Relaxed structures: amorphous B49Al26Si25 oxide

A learned potential made each cell by melting and quenching, and DFT then relaxed it at 0 K.

A cell of the glass, with its volume free (Al10B18O60Si9), relaxed in r2SCAN+rVV10:
97
Lattice="10.4872 0 0 0 10.4872 0 0 0 10.4872" pbc="T T T"
O 10.132 4.003 0.025
B 10.163 2.673 0.342
Al 3.836 4.091 0.341
O 7.748 7.784 0.524
Si 1.628 0.995 0.923
Si 3.228 6.777 0.852
O 1.81 7.478 0.878
O 4.454 7.765 0.889
O 5.002 0.507 1.075
Al 6.16 7.488 1.09
Si 0.584 8.527 1.071
O 0.574 2.191 1.244
O 7.388 3.852 1.227
O 7.756 0.39 1.296
O 1.084 10.022 1.295
B 4.207 1.535 1.398
O 4.614 2.875 1.413
O 2.911 1.307 1.829
O 3.527 5.415 1.812
O 6.08 5.997 2.136
Al 6.286 0.086 2.156
O 10.32 7.989 2.404
Si 7.178 4.802 2.505
O 6.331 8.738 2.482
Al 4.664 5.23 3.246
O 8.46 5.338 3.248
O 6.103 4.061 3.515
O 5.595 0.952 3.593
B 0.415 7.668 3.588
B 7.141 8.749 3.604
O 1.81 7.714 3.743
Al 5.209 2.607 4.048
O 3.78 3.722 4.022
O 7.543 9.944 4.032
O 1.53 2.896 4.225
O 7.232 7.572 4.415
B 2.466 3.795 4.581
Al 8.692 6.411 4.599
O 10.132 7.332 4.615
O 4.636 6.32 4.747
O 2.578 9.649 4.816
B 2.305 8.337 4.852
B 0.651 2.17 4.997
B 2.264 0.416 5.209
Al 6.461 0.368 5.159
O 0.979 0.843 5.154
O 2.234 4.802 5.432
O 6.15 2.214 5.521
O 10.006 2.704 5.523
Al 5.79 7.525 5.467
O 3.305 1.232 5.668
O 5.315 9.249 5.752
Al 3.326 5.973 5.989
O 2.623 7.598 6.004
O 8.656 5.678 6.15
B 9.2 2.193 6.528
B 6.733 3.061 6.495
O 7.251 0.085 6.668
O 8.03 2.837 6.802
B 3.583 1.387 7.034
O 5.967 4.037 7.013
B 9.649 5.769 7.058
O 6.066 6.906 7.08
O 9.57 1.075 7.223
O 10.435 6.868 7.268
B 10.353 8.225 7.262
O 1.021 8.95 7.298
O 9.141 8.86 7.254
Si 4.848 9.714 7.322
O 4.777 0.841 7.484
B 2.293 8.386 7.467
O 3.315 9.335 7.557
Si 8.537 10.336 7.572
O 3.869 5.642 7.689
O 2.731 2.061 7.814
O 9.93 4.715 7.931
Al 5.7 5.222 8.251
B 5.995 7.586 8.32
O 5.76 8.917 8.406
O 2.385 7.356 8.469
B 3.116 6.279 8.682
O 8.122 10.317 9.137
B 2.493 2.106 9.185
O 7.723 4.364 9.225
O 5.989 6.693 9.332
Si 9.293 4.83 9.402
O 1.984 0.989 9.805
O 5.347 4.229 9.811
O 6.778 1.966 9.901
O 2.704 3.236 9.87
O 9.25 6.342 9.883
O 3.249 5.79 9.98
O 9.328 1.827 10.183
Si 6.766 3.517 10.242
Si 7.99 0.924 10.304
B 8.927 7.543 10.438
O 9.96 8.477 10.405

A cell of the glass, with its volume free (Al9B19O62Si10), relaxed in r2SCAN+rVV10:
100
Lattice="11.2017 0 0 0 11.2017 0 0 0 11.2017" pbc="T T T"
Al 5.724 8.929 0.067
Si 5.612 2.57 0.377
O 9.23 7.444 0.553
O 5.02 1.199 0.94
O 4.892 7.704 0.931
B 10.578 3.099 1.208
O 4.093 5.421 1.164
O 6.514 9.844 1.309
O 0.131 4.207 1.527
B 4.161 6.744 1.466
O 6.255 3.342 1.665
O 9.821 2.451 2.146
O 2.563 1.626 2.227
Al 9.573 7.663 2.186
Al 4.082 0.905 2.334
B 0.188 5.28 2.339
B 5.985 10.378 2.389
O 1.368 5.91 2.576
O 3.383 7.169 2.591
O 4.511 10.341 2.607
O 10.232 5.928 2.784
O 10.672 8.757 2.793
B 1.525 1.088 2.899
O 1.331 10.949 2.894
Si 5.962 3.392 3.233
B 2.492 6.194 3.262
O 8.316 7.061 3.29
Al 4.032 8.738 3.389
O 6.611 11.104 3.365
Al 11.121 10.185 3.534
Si 10.28 1.752 3.569
O 0.688 1.954 3.592
O 4.741 2.212 3.633
B 9.003 5.956 3.568
O 9.882 0.206 3.7
O 5.444 4.795 3.743
O 7.236 2.866 4.049
O 5.506 8.278 4.114
O 2.875 5.683 4.422
O 2.701 8.928 4.423
O 8.733 5.002 4.452
B 7.034 10.7 4.603
O 9.692 2.582 4.831
O 7.481 9.415 4.821
B 4.021 2.288 4.857
Si 8.4 3.518 4.943
B 6.617 8.328 4.894
O 3.211 1.246 5.137
Al 4.386 5.113 5.063
O 0.394 9.851 5.327
O 6.908 0.346 5.677
O 4.173 3.377 5.703
Si 1.922 9.269 5.745
O 6.806 7.463 5.947
O 5.002 5.946 6.413
O 7.909 3.615 6.475
O 9.78 8.086 6.538
Si 2.601 0.814 6.642
O 1.613 7.985 6.642
Al 10.361 9.784 6.582
O 2.667 10.404 6.625
B 5.811 6.952 6.765
O 1.041 1.222 6.875
O 9.098 10.848 6.943
O 0.497 3.501 7.122
Si 7.544 11.167 7.147
O 9.583 5.003 7.428
B 1.712 6.962 7.52
Al 4.137 3.173 7.598
B 8.567 4.081 7.574
B 9.454 7.514 7.615
O 3.502 1.568 7.707
B 0.553 2.24 7.654
O 0.59 6.174 7.668
O 6.771 9.882 7.782
Si 11.107 4.765 7.962
O 5.682 7.506 8.027
O 7.353 1.173 8.177
O 5.711 3.269 8.214
O 3.096 4.419 8.154
O 0.051 9.884 8.167
O 2.803 6.77 8.279
O 8.252 3.584 8.794
B 3.241 5.575 8.822
O 9.165 7.298 8.824
Si 6.046 8.873 8.797
Si 6.955 2.561 8.891
O 0.121 1.995 8.95
B 10.509 9.917 9.185
O 11.12 4.313 9.532
O 4.923 9.454 9.793
B 11.033 2.983 9.894
O 3.736 5.692 10.097
O 7.074 8.454 10.099
O 9.681 9.726 10.111
Al 8.783 8.165 10.332
O 6.74 2.296 10.47
O 4.479 3.562 10.934
O 10.655 2.588 11.139
B 4.115 4.86 11.1

A cell of the glass, with its volume free (Al10B18O60Si9), relaxed in r2SCAN+rVV10:
97
Lattice="10.638 0 0 0 10.638 0 0 0 10.638" pbc="T T T"
O 2.849 6.46 0.039
O 2.412 0.325 0.148
B 2.79 9.664 0.156
Al 6.52 1.791 0.263
O 3.346 3.398 0.375
O 0.057 7.792 0.407
B 8.342 10.368 0.384
O 0.908 5.106 0.618
O 7.05 0.126 0.673
O 7.644 2.929 0.858
O 8.888 9.262 0.975
Al 1.501 6.911 1.123
B 0.03 4.215 1.226
O 2.347 8.826 1.249
B 10.158 8.826 1.192
O 9.368 4.498 1.294
O 5.136 1.461 1.417
Si 4.116 2.736 1.592
B 8.151 3.912 1.604
O 0.569 3.074 1.794
O 5.728 6.393 2.081
O 5.934 8.783 2.194
O 0.266 9.39 2.207
O 4.942 3.902 2.284
B 1.642 9.509 2.287
Al 6.199 10.491 2.351
O 2.956 2.157 2.691
O 7.492 4.462 2.685
B 6.222 7.565 2.663
O 1.534 6.559 2.801
Si 5.981 4.986 2.87
O 7.696 0.385 3.122
Si 1.472 2.915 3.112
O 2.291 10.183 3.225
B 2.246 5.674 3.519
O 1.841 4.348 3.731
O 5.1 0.18 3.818
Al 3.417 0.713 3.798
O 7.029 7.289 3.759
O 3.467 6.034 4.014
O 0.783 1.903 4.119
B 8.284 0.635 4.266
O 5.565 5.006 4.458
O 9.585 0.478 4.605
B 0.241 0.836 4.804
B 4.373 5.484 4.874
O 7.416 1.17 5.348
O 3.421 1.59 5.266
Si 7.286 7.733 5.3
O 7.03 9.298 5.373
Al 5.96 10.599 5.382
O 1.059 0.198 5.683
O 8.848 7.44 5.654
O 9.378 2.798 6.039
O 9.199 5.14 5.971
O 4.1 5.507 6.225
B 9.432 6.446 6.327
B 1.451 9.663 6.282
O 6.39 6.939 6.36
O 0.663 8.602 6.418
O 1.946 6.585 6.506
B 9.669 4.025 6.591
Si 8.239 1.832 6.655
Si 3.291 2.228 6.701
O 2.795 9.532 6.671
O 1.952 3.108 6.777
O 4.963 10.545 6.796
B 3.191 6.32 6.877
B 3.672 10.466 7.112
O 4.623 2.949 7.162
B 0.961 7.425 7.165
O 7.218 2.776 7.409
O 10.296 6.714 7.395
O 8.83 0.629 7.513
O 3.077 0.952 7.836
O 10.381 4.082 7.751
Al 5.62 6.333 7.752
O 3.894 6.922 7.95
Si 1.252 3.68 8.13
Si 5.858 3.216 8.182
O 5.9 4.785 8.453
O 0.561 0.037 8.611
O 1.271 7.66 8.631
O 2.163 4.886 8.682
O 9.253 8.926 8.736
Si 9.617 10.478 8.694
O 6.414 7.264 9.121
Al 10.155 7.516 9.159
Al 1.841 0.973 9.263
O 1.297 2.608 9.327
Al 2.919 7.527 9.275
B 7.576 6.902 9.44
O 5.749 2.272 9.467
O 8.747 6.488 9.671
O 3.439 9.087 9.771
O 9.01 0.479 10.096
Al 2.443 4.718 10.383

A cell of the glass, with its volume free (Al10B18O60Si9), relaxed in r2SCAN+rVV10:
97
Lattice="10.7911 0 0 0 10.7911 0 0 0 10.7911" pbc="T T T"
O 5.937 6.249 0.162
B 2.761 10.167 0.194
O 8.44 5.66 0.306
O 10.24 4.105 0.377
B 4.833 6.987 0.42
Al 10.49 10.262 0.42
O 8.415 10.394 0.546
O 1.533 9.697 0.574
O 0.128 1.228 0.754
B 9.328 4.871 0.995
O 3.702 10.603 1.117
O 6.239 9.392 1.165
O 2.091 2.44 1.378
Si 2.552 5.925 1.352
B 7.554 9.754 1.399
O 4.022 6.607 1.461
B 1.153 1.453 1.676
O 1.365 6.939 1.69
O 10.383 9.313 1.935
Al 1.236 8.603 2.023
B 1.754 3.507 2.174
O 2.498 4.617 2.304
O 9.265 4.92 2.378
O 1.392 0.624 2.731
O 7.844 9.43 2.723
O 0.559 3.264 2.841
Al 3.292 10.711 2.887
Al 6.041 9.049 3.004
O 2.514 9.091 3.154
Si 10.284 4.326 3.467
Al 9.481 9.231 3.491
O 5.024 10.338 3.591
O 5.908 7.519 3.716
O 10.229 7.779 3.993
O 0.429 5.396 4.177
O 9.863 10.752 4.406
O 3.05 0.758 4.501
Al 1.174 0.551 4.614
O 9.465 3.552 4.649
O 5.874 5.263 4.578
B 5.468 6.58 4.585
B 2.238 8.79 4.667
Si 0.43 6.863 4.831
O 1.934 7.405 4.819
O 1.3 9.696 5.146
O 8.26 9.132 5.298
Al 4.32 10.604 5.27
O 3.605 8.959 5.362
O 0.53 1.857 5.601
B 5.561 4.604 5.748
O 4.667 6.838 5.683
Si 9.012 10.52 5.779
Si 10.19 2.902 5.939
O 4.357 3.935 5.911
O 7.819 0.807 6.031
B 3.99 7.889 6.217
B 7.498 8.395 6.234
O 10.726 6.597 6.371
O 8.01 7.182 6.563
O 6.381 8.94 6.697
O 5.015 0.061 6.807
O 0.107 4.197 6.81
O 6.487 4.583 6.78
B 7.897 1.816 6.956
O 9.079 2.501 7.039
B 10.258 5.534 7.007
B 3.842 3.583 7.143
O 9.851 10.25 7.138
O 2.51 3.351 7.285
O 3.734 7.959 7.511
B 5.681 9.882 7.504
O 6.855 2.184 7.743
B 8.161 6.494 7.727
O 9.148 5.51 7.773
Si 6.246 3.638 8.107
Si 1.221 3.812 8.101
O 4.633 3.494 8.257
B 9.51 10.361 8.48
O 1.267 5.349 8.577
O 8.197 10.743 8.727
O 5.644 9.639 8.809
O 7.457 6.758 8.857
O 0.55 2.721 9.025
Al 3.36 8.383 9.108
O 6.858 4.286 9.437
O 1.98 7.417 9.502
O 10.374 10.134 9.484
B 1.87 6.089 9.582
O 3.264 10.087 9.723
Si 7.748 0.699 10.12
Si 7.191 5.73 10.102
O 8.67 1.982 10.262
Al 10.286 2.573 10.402
O 6.208 0.742 10.484
O 4.512 8.107 10.478
Al 5.171 10.061 10.452
O 2.37 5.345 10.626

A cell of the glass, with its volume free (Al10B18O62Si10), relaxed in r2SCAN+rVV10:
100
Lattice="11.0211 0 0 0 11.0211 0 0 0 11.0211" pbc="T T T"
O 6.366 4.482 0.034
O 5.386 7.77 0.062
B 10.613 9.6 0.116
O 3.443 1.396 0.151
O 7.032 9.639 0.214
O 9 4.814 0.382
O 9.337 9.93 0.464
B 2.472 2.24 0.641
O 4.727 10.058 0.56
Si 7.643 4.196 1.048
O 0.614 9.663 1.018
Si 4.448 0.49 1.129
O 7.759 2.608 1.228
O 5.786 1.332 1.448
B 4.998 7.347 1.357
O 0.285 7.345 1.48
O 3.696 7.201 1.647
B 0.993 8.532 1.686
O 2.505 2.601 1.989
B 6.801 2.023 2.081
B 10.307 6.803 2.228
O 5.99 7.118 2.275
O 7.276 4.906 2.423
O 3.546 0.304 2.491
O 9.176 7.541 2.475
O 2.021 8.531 2.556
O 10.461 5.544 2.721
B 2.866 7.446 2.753
Si 3.161 1.702 3.174
O 0.227 3.423 3.347
Si 6.386 5.924 3.296
O 6.895 2.293 3.388
B 10.302 4.426 3.434
O 7.394 9.063 3.691
O 2.842 6.735 3.874
Si 8.479 7.907 3.889
O 4.266 2.382 4.058
O 5.183 5.265 4.088
O 5.698 0.019 4.309
O 9.279 4.191 4.348
O 1.896 1.532 4.366
O 7.616 6.489 4.363
Al 5.773 1.692 4.569
Si 1.151 3.118 4.663
Al 3.536 5.391 4.719
O 2.333 4.136 4.822
Si 6.48 9.788 4.846
O 9.57 8.197 4.992
O 8.671 1.136 5.198
O 2.645 10.411 5.163
Al 9.486 2.63 5.411
O 5.419 8.673 5.35
B 2.136 0.586 5.493
Al 8.382 5.184 5.651
O 0.135 2.807 5.84
B 2.295 9.255 5.868
B 8.675 11.014 5.941
O 1.027 8.928 6.03
O 7.545 10.207 6.023
O 5.833 2.158 6.324
Al 10.371 9.04 6.255
O 6.686 5.106 6.404
O 8.484 3.485 6.518
O 3.806 5.787 6.465
O 3.248 8.428 6.461
O 9.539 5.957 6.631
B 4.781 8.781 6.613
O 9.797 10.612 6.6
O 1.842 0.95 6.733
Al 6.857 3.426 6.95
Al 5.427 6.085 7.073
O 4.831 10.079 7.243
O 1.055 6.356 7.321
Al 2.684 6.905 7.415
O 5.363 7.76 7.478
Si 10.553 6.463 7.731
B 2.086 1.805 7.8
Al 4.954 1.911 7.918
O 3.31 2.343 7.94
O 10.118 8.124 7.852
O 5.955 3.331 8.519
B 5.265 10.35 8.502
O 1.047 2.021 8.652
O 5.484 0.597 8.89
O 5.742 5.865 8.892
O 3.26 7.131 9.004
O 8.09 4.468 9.065
B 9.817 8.745 9.089
O 10.23 5.944 9.246
Al 4.889 7.535 9.299
O 5.426 9.3 9.421
Si 6.514 4.562 9.47
O 8.525 8.868 9.502
O 10.52 3.384 9.73
B 0.716 2.726 9.768
O 10.871 9.146 9.849
Si 9.523 4.628 9.867
B 8.257 9.488 10.742
O 1.452 2.769 10.919
B 5.704 9.335 10.887

A cell of the glass, with its volume free (Al9B19O60Si9), relaxed in r2SCAN+rVV10:
97
Lattice="10.9596 0 0 0 10.9596 0 0 0 10.9596" pbc="T T T"
O 9.697 9.597 0.172
O 1.002 0.565 0.521
O 4.515 4.655 0.518
O 1.435 8.627 0.642
O 7.281 10.446 0.594
O 9.235 3.3 1.101
B 9.207 1.795 1.183
O 7.909 7.595 1.373
B 0.601 1.075 1.796
Al 9.092 8.737 1.84
O 7.972 1.414 1.869
O 6.344 5.917 1.914
B 7.654 6.377 1.885
B 7.537 10.891 1.95
O 10.319 1.456 2.028
Si 5.167 4.849 2.011
Si 1.218 8.173 2.179
O 8.666 5.621 2.386
O 5.609 3.391 2.529
O 2.026 6.786 2.483
O 10.607 8.175 2.486
O 6.193 0.357 2.645
Al 9.401 4.142 2.699
O 8.383 10.086 2.679
O 1.504 1.018 2.802
O 3.907 0.138 2.897
Al 6.724 2.145 2.881
O 3.994 5.49 2.932
B 5.133 10.534 3.026
O 0.118 3.949 3.111
O 1.918 9.329 3.125
B 3.083 6.421 3.286
Si 2.41 10.814 3.428
O 5.32 9.283 3.599
O 8.193 3.224 3.692
B 0.66 4.465 4.203
O 3.193 7.021 4.525
O 1.948 4.169 4.704
O 6.636 2.04 4.8
B 7.626 3.085 4.911
O 10.838 5.35 4.936
B 5.415 9.404 4.958
O 2.285 0.077 5.052
O 5.267 10.705 5.42
O 5.569 8.355 5.79
B 1.941 3.488 5.87
B 0.158 6.213 5.937
Si 6.015 1.028 6.034
O 7.884 3.821 5.996
Si 2.633 7.374 5.971
B 1.827 10.195 5.985
O 2.028 8.885 6.081
O 0.947 2.626 6.15
O 1.442 6.394 6.426
O 10.102 6.964 6.428
O 5.723 4.63 6.6
O 7.35 0.454 6.71
B 7.064 4.705 6.696
O 4.964 1.903 6.842
B 5.135 7.656 6.891
O 2.831 3.783 6.971
O 1.033 10.766 7.036
O 3.822 7.314 7.055
Al 0.398 1.544 7.345
Al 4.606 3.531 7.293
O 7.737 5.662 7.423
O 9.728 1.224 7.555
B 7.322 6.933 7.771
O 6.004 7.247 7.835
Si 9.849 7.572 7.898
Si 8.217 0.939 7.998
O 8.268 7.877 8.039
O 10.68 8.964 8.001
B 0.572 9.958 8.141
O 0.06 4.502 8.219
Al 1.623 3.838 8.406
O 7.438 2.219 8.554
O 1.378 2.07 8.75
O 8.243 10.623 9.026
O 4.899 3.62 9.087
B 10.311 5.212 9.139
O 10.309 6.595 9.086
O 1.009 10.415 9.34
O 2.518 4.61 9.644
Al 6.44 2.818 9.801
Al 2.018 1.019 10.04
O 3.593 0.216 10.078
O 9.664 4.605 10.166
Si 3.77 3.909 10.311
B 4.283 1.278 10.528
Si 8.535 10.705 10.598
O 5.56 1.602 10.68
O 3.262 2.366 10.744
O 7.414 3.936 10.664
O 9.218 1.212 10.831
B 8.727 3.976 10.899
Al 0.472 9.852 10.947
